Relaxed surfaces of TiTa6V12WS38 (P3)

Miller indices refer to the conventional cell with roughly a = 14.8 Å, c = 5.9 Å. A slab's termination, or an adsorbate's site, needn't be the most stable one. Unless it was free, the lattice is the bulk crystal's, which may come from another functional.

A (0001) slab (76 S, 12 Ta, 2 Ti, 24 V and 2 W atoms, net moment 2.7 μB), relaxed in RPBE with the first 58 atoms held:
116
Lattice="14.7412 0 0 7.3706 12.7663 0 0 0 26.0151" pbc="T T F"
S 7.765 0.931 10.468
S 4.582 2.295 10.453
S 10.463 2.821 10.453
S 16.254 3.503 10.499
S 13.301 4.919 10.474
S 4.294 5.576 10.468
S 10.052 6.26 10.468
S 15.894 6.944 10.501
S 7.067 7.651 10.453
S 12.808 8.296 10.501
S 18.571 9.06 10.474
S 9.648 9.704 10.499
S 15.522 10.292 10.501
S 12.351 11.553 10.474
S 18.322 12.325 10.499
S 7.371 4.255 10.554
S 1.892 0.219 10.663
S 13.606 1.529 10.663
S 6.614 11.019 10.663
W 0 0 12.226
S 15.498 1.747 13.789
S 8.506 11.238 13.789
S 20.22 12.548 13.789
S 14.741 8.511 13.897
S 3.79 0.441 13.953
S 9.761 1.213 13.977
S 6.59 2.474 13.951
S 12.464 3.062 13.953
S 3.54 3.707 13.977
S 9.304 4.47 13.951
S 15.045 5.115 13.998
S 6.218 5.822 13.951
S 12.059 6.507 13.983
S 17.818 7.19 13.983
S 8.81 7.847 13.977
S 5.857 9.263 13.953
S 11.649 9.946 13.998
S 17.53 10.472 13.998
S 14.346 11.835 13.983
Ta 17.034 5.221 15.297
Ta 10.746 8.17 15.297
Ta 16.444 12.141 15.297
Ti 0 0 15.396
V 11.814 1.265 15.399
V 2.559 1.902 15.399
V 8.4 2.801 15.369
V 14.373 3.167 15.392
V 5.596 4.092 15.369
V 8.116 5.874 15.369
V 13.996 6.892 15.421
V 16.516 8.674 15.421
V 7.739 9.599 15.399
V 13.712 9.966 15.421
V 19.553 10.864 15.392
V 10.298 11.501 15.392
Ta 5.668 0.625 15.494
Ta 11.366 4.596 15.494
Ta 5.078 7.545 15.494
S 14.741 8.511 7.544
S 3.782 0.441 7.618
S 9.766 1.21 7.623
S 15.508 1.769 7.573
S 6.588 2.473 7.596
S 12.468 3.055 7.618
S 3.536 3.703 7.623
S 9.305 4.469 7.596
S 15.046 5.109 7.644
S 6.218 5.824 7.596
S 12.06 6.501 7.627
S 17.823 7.194 7.627
S 8.81 7.853 7.623
S 5.861 9.27 7.618
S 11.643 9.948 7.644
S 17.535 10.475 7.644
S 8.519 11.218 7.573
S 14.341 11.838 7.627
S 20.197 12.546 7.573
Ta 17.037 5.231 8.93
Ta 10.753 8.163 8.93
Ta 16.434 12.139 8.93
V 8.397 2.8 9.021
V 5.597 4.094 9.021
V 8.118 5.872 9.021
Ti 0 0 9.088
V 11.826 1.245 9.09
V 2.536 1.902 9.09
V 14.383 3.151 9.079
V 14.004 6.892 9.077
V 16.512 8.682 9.077
V 7.75 9.619 9.09
V 13.708 9.959 9.077
V 19.562 10.88 9.079
V 10.279 11.501 9.079
Ta 5.672 0.628 9.16
Ta 11.362 4.598 9.16
Ta 5.078 7.541 9.16
S 7.765 0.925 16.818
S 4.592 2.295 16.807
S 10.458 2.829 16.807
S 13.297 4.93 16.824
S 4.289 5.579 16.818
S 10.058 6.262 16.818
S 7.062 7.642 16.807
S 18.564 9.05 16.824
S 12.362 11.552 16.824
S 16.256 3.502 16.859
S 7.371 4.255 16.903
S 15.894 6.941 16.85
S 12.805 8.297 16.85
S 9.646 9.704 16.859
S 15.524 10.294 16.85
S 18.321 12.327 16.859
S 2.079 0.238 17.077
S 13.496 1.682 17.077
S 6.537 10.847 17.077
W 0 0 17.924

A (0001) slab (76 S, 12 Ta, 2 Ti, 24 V and 2 W atoms, net moment 2.6 μB), relaxed in RPBE with the first 59 atoms held:
116
Lattice="14.7412 0 0 7.3706 12.7663 0 0 0 26.0151" pbc="T T F"
W 0 0 6.841
S 2.079 0.238 7.689
S 13.496 1.682 7.689
S 6.537 10.847 7.689
S 7.765 0.925 7.948
S 16.256 3.502 7.906
S 7.371 4.255 7.862
S 13.297 4.93 7.941
S 4.289 5.579 7.948
S 10.058 6.262 7.948
S 15.894 6.941 7.915
S 12.805 8.297 7.915
S 18.564 9.05 7.941
S 9.646 9.704 7.906
S 15.524 10.294 7.915
S 12.362 11.552 7.941
S 18.321 12.327 7.906
S 4.592 2.295 7.958
S 10.458 2.829 7.958
S 7.062 7.642 7.958
Ta 5.668 0.625 9.271
Ta 11.366 4.596 9.271
V 13.996 6.892 9.344
Ta 5.078 7.545 9.271
V 16.516 8.674 9.344
V 13.712 9.966 9.344
Ti 0 0 9.37
V 11.814 1.265 9.366
V 2.559 1.902 9.366
V 8.4 2.801 9.396
V 14.373 3.167 9.373
V 5.596 4.092 9.396
V 8.116 5.874 9.396
V 7.739 9.599 9.366
V 19.553 10.864 9.373
V 10.298 11.501 9.373
Ta 17.034 5.221 9.469
Ta 10.746 8.17 9.469
Ta 16.444 12.141 9.469
S 3.79 0.441 10.812
S 9.761 1.213 10.788
S 6.59 2.474 10.814
S 12.464 3.062 10.812
S 3.54 3.707 10.788
S 9.304 4.47 10.814
S 15.045 5.115 10.767
S 6.218 5.822 10.814
S 12.059 6.507 10.782
S 17.818 7.19 10.782
S 8.81 7.847 10.788
S 5.857 9.263 10.812
S 11.649 9.946 10.767
S 17.53 10.472 10.767
S 14.346 11.835 10.782
S 14.741 8.511 10.868
S 15.498 1.747 10.976
S 8.506 11.238 10.976
S 20.22 12.548 10.976
W 0 0 12.539
S 1.935 0.225 14.064
S 13.578 1.563 14.064
S 6.598 10.978 14.064
S 16.278 3.564 14.267
S 7.371 4.255 14.348
S 9.688 9.653 14.267
S 18.257 12.315 14.267
S 7.778 0.941 14.406
S 4.635 2.31 14.384
S 10.423 2.859 14.384
S 13.277 4.974 14.356
S 4.296 5.56 14.406
S 10.037 6.266 14.406
S 15.887 6.955 14.387
S 7.054 7.598 14.384
S 12.821 8.297 14.387
S 18.536 9.011 14.356
S 15.516 10.281 14.387
S 12.411 11.548 14.356
Ti 0 0 15.606
Ta 5.679 0.622 15.692
V 11.815 1.246 15.66
V 2.542 1.911 15.66
V 14.383 3.161 15.672
Ta 11.364 4.607 15.692
Ta 5.07 7.538 15.692
V 7.755 9.609 15.66
V 19.553 10.876 15.672
V 10.287 11.496 15.672
V 14.001 6.895 15.811
V 16.51 8.678 15.811
V 13.712 9.96 15.811
V 8.398 2.801 15.868
V 5.597 4.093 15.868
Ta 17.031 5.225 15.919
V 8.117 5.872 15.868
Ta 10.75 8.171 15.919
Ta 16.442 12.137 15.919
S 15.499 1.748 17.148
S 8.506 11.236 17.148
S 20.219 12.548 17.148
S 3.743 0.436 17.166
S 9.804 1.207 17.21
S 12.492 3.024 17.166
S 3.514 3.672 17.21
S 15.034 5.076 17.191
S 12.048 6.502 17.24
S 17.828 7.183 17.24
S 8.794 7.887 17.21
S 5.876 9.306 17.166
S 11.62 9.974 17.191
S 17.569 10.482 17.191
S 14.348 11.848 17.24
S 6.582 2.462 17.283
S 9.318 4.469 17.283
S 6.212 5.835 17.283
S 14.741 8.511 17.35

A (0001) slab with C added as an adsorbate (1 C, 76 S, 12 Ta, 2 Ti, 24 V and 2 W atoms, net moment 0.7 μB), relaxed in RPBE with the first 77 atoms held:
117
Lattice="14.7412 0 0 7.3706 12.7663 0 0 0 26.0151" pbc="T T F"
S 15.508 1.769 6.323
S 6.588 2.473 6.346
S 9.305 4.469 6.346
S 6.218 5.824 6.346
S 14.741 8.511 6.294
S 8.519 11.218 6.323
S 20.197 12.546 6.323
S 3.782 0.441 6.368
S 9.766 1.21 6.373
S 12.468 3.055 6.368
S 3.536 3.703 6.373
S 15.046 5.109 6.394
S 12.06 6.501 6.377
S 17.823 7.194 6.377
S 8.81 7.853 6.373
S 5.861 9.27 6.368
S 11.643 9.948 6.394
S 17.535 10.475 6.394
S 14.341 11.838 6.377
Ta 17.037 5.231 7.68
Ta 10.753 8.163 7.68
Ta 16.434 12.139 7.68
Ti 0 0 7.838
V 11.826 1.245 7.84
V 2.536 1.902 7.84
V 8.397 2.8 7.771
V 14.383 3.151 7.829
V 5.597 4.094 7.771
V 8.118 5.872 7.771
V 14.004 6.892 7.827
V 16.512 8.682 7.827
V 7.75 9.619 7.84
V 13.708 9.959 7.827
V 19.562 10.88 7.829
V 10.279 11.501 7.829
Ta 5.672 0.628 7.91
Ta 11.362 4.598 7.91
Ta 5.078 7.541 7.91
S 7.765 0.931 9.218
S 4.582 2.295 9.203
S 10.463 2.821 9.203
S 16.254 3.503 9.249
S 13.301 4.919 9.224
S 4.294 5.576 9.218
S 10.052 6.26 9.218
S 7.067 7.651 9.203
S 18.571 9.06 9.224
S 9.648 9.704 9.249
S 12.351 11.553 9.224
S 18.322 12.325 9.249
S 7.371 4.255 9.304
S 15.894 6.944 9.251
S 12.808 8.296 9.251
S 15.522 10.292 9.251
S 1.892 0.219 9.413
S 13.606 1.529 9.413
S 6.614 11.019 9.413
W 0 0 10.976
S 15.498 1.747 12.539
S 8.506 11.238 12.539
S 20.22 12.548 12.539
S 14.741 8.511 12.647
S 3.79 0.441 12.703
S 9.761 1.213 12.727
S 6.59 2.474 12.701
S 12.464 3.062 12.703
S 3.54 3.707 12.727
S 9.304 4.47 12.701
S 15.045 5.115 12.748
S 6.218 5.822 12.701
S 12.059 6.507 12.733
S 17.818 7.19 12.733
S 8.81 7.847 12.727
S 5.857 9.263 12.703
S 11.649 9.946 12.748
S 17.53 10.472 12.748
S 14.346 11.835 12.733
Ti 0.031 0.005 14.147
V 11.71 1.269 14.101
V 2.567 1.9 14.131
V 8.408 2.803 14.129
V 14.41 3.248 14.109
V 5.59 4.098 14.135
Ta 17.046 5.224 14.061
V 8.11 5.876 14.135
Ta 10.773 8.171 14.062
V 7.791 9.524 14.113
V 19.459 10.838 14.1
V 10.309 11.507 14.128
Ta 16.347 12.119 14.07
Ta 11.345 4.61 14.234
V 13.998 6.903 14.185
Ta 5.082 7.52 14.23
V 16.513 8.682 14.172
V 13.704 9.967 14.189
Ta 5.663 0.694 14.255
S 7.765 0.929 15.592
S 4.577 2.302 15.591
S 10.451 2.832 15.563
S 16.274 3.503 15.602
S 13.296 4.945 15.564
S 4.29 5.578 15.585
S 10.058 6.26 15.578
S 15.898 6.946 15.604
S 7.069 7.627 15.56
S 12.806 8.296 15.622
S 18.563 9.042 15.567
S 9.665 9.705 15.6
S 15.526 10.295 15.626
S 12.361 11.567 15.553
S 18.316 12.327 15.582
S 1.999 0.233 15.669
S 13.542 1.714 15.696
S 7.368 4.256 15.663
S 6.595 10.823 15.696
W 21.896 12.742 16.829
C 1.554 0.185 17.365

A (0001) slab (76 S, 12 Ta, 2 Ti, 24 V and 2 W atoms, net moment 2.8 μB), relaxed in RPBE with the first 77 atoms held:
116
Lattice="14.7412 0 0 7.3706 12.7663 0 0 0 26.0151" pbc="T T F"
S 15.508 1.769 6.323
S 6.588 2.473 6.346
S 9.305 4.469 6.346
S 6.218 5.824 6.346
S 14.741 8.511 6.294
S 8.519 11.218 6.323
S 20.197 12.546 6.323
S 3.782 0.441 6.368
S 9.766 1.21 6.373
S 12.468 3.055 6.368
S 3.536 3.703 6.373
S 15.046 5.109 6.394
S 12.06 6.501 6.377
S 17.823 7.194 6.377
S 8.81 7.853 6.373
S 5.861 9.27 6.368
S 11.643 9.948 6.394
S 17.535 10.475 6.394
S 14.341 11.838 6.377
Ta 17.037 5.231 7.68
Ta 10.753 8.163 7.68
Ta 16.434 12.139 7.68
Ti 0 0 7.838
V 11.826 1.245 7.84
V 2.536 1.902 7.84
V 8.397 2.8 7.771
V 14.383 3.151 7.829
V 5.597 4.094 7.771
V 8.118 5.872 7.771
V 14.004 6.892 7.827
V 16.512 8.682 7.827
V 7.75 9.619 7.84
V 13.708 9.959 7.827
V 19.562 10.88 7.829
V 10.279 11.501 7.829
Ta 5.672 0.628 7.91
Ta 11.362 4.598 7.91
Ta 5.078 7.541 7.91
S 7.765 0.931 9.218
S 4.582 2.295 9.203
S 10.463 2.821 9.203
S 16.254 3.503 9.249
S 13.301 4.919 9.224
S 4.294 5.576 9.218
S 10.052 6.26 9.218
S 7.067 7.651 9.203
S 18.571 9.06 9.224
S 9.648 9.704 9.249
S 12.351 11.553 9.224
S 18.322 12.325 9.249
S 7.371 4.255 9.304
S 15.894 6.944 9.251
S 12.808 8.296 9.251
S 15.522 10.292 9.251
S 1.892 0.219 9.413
S 13.606 1.529 9.413
S 6.614 11.019 9.413
W 0 0 10.976
S 15.498 1.747 12.539
S 8.506 11.238 12.539
S 20.22 12.548 12.539
S 14.741 8.511 12.647
S 3.79 0.441 12.703
S 9.761 1.213 12.727
S 6.59 2.474 12.701
S 12.464 3.062 12.703
S 3.54 3.707 12.727
S 9.304 4.47 12.701
S 15.045 5.115 12.748
S 6.218 5.822 12.701
S 12.059 6.507 12.733
S 17.818 7.19 12.733
S 8.81 7.847 12.727
S 5.857 9.263 12.703
S 11.649 9.946 12.748
S 17.53 10.472 12.748
S 14.346 11.835 12.733
Ti 0 -0.001 14.11
V 11.688 1.274 14.109
V 2.629 2.007 14.108
V 8.408 2.797 14.137
V 14.398 3.286 14.11
V 5.589 4.089 14.136
Ta 17.053 5.305 14.078
V 8.118 5.881 14.136
Ta 10.805 8.116 14.079
V 7.791 9.488 14.108
V 19.441 10.826 14.109
V 10.387 11.421 14.112
Ta 16.361 12.116 14.078
Ta 5.674 0.689 14.228
Ta 11.311 4.574 14.228
V 13.997 6.892 14.178
Ta 5.128 7.508 14.228
V 16.515 8.677 14.18
V 13.711 9.964 14.181
S 7.761 0.928 15.591
S 4.596 2.307 15.589
S 10.445 2.828 15.588
S 16.265 3.521 15.591
S 13.278 4.943 15.556
S 4.294 5.581 15.592
S 10.058 6.257 15.591
S 15.892 6.942 15.627
S 7.07 7.633 15.588
S 12.807 8.298 15.627
S 18.563 9.026 15.554
S 9.657 9.686 15.592
S 15.524 10.292 15.628
S 12.385 11.563 15.554
S 18.301 12.325 15.589
S 7.371 4.256 15.664
S 2.093 0.237 15.776
S 13.489 1.694 15.776
S 6.53 10.835 15.778
W 0.001 0 16.563
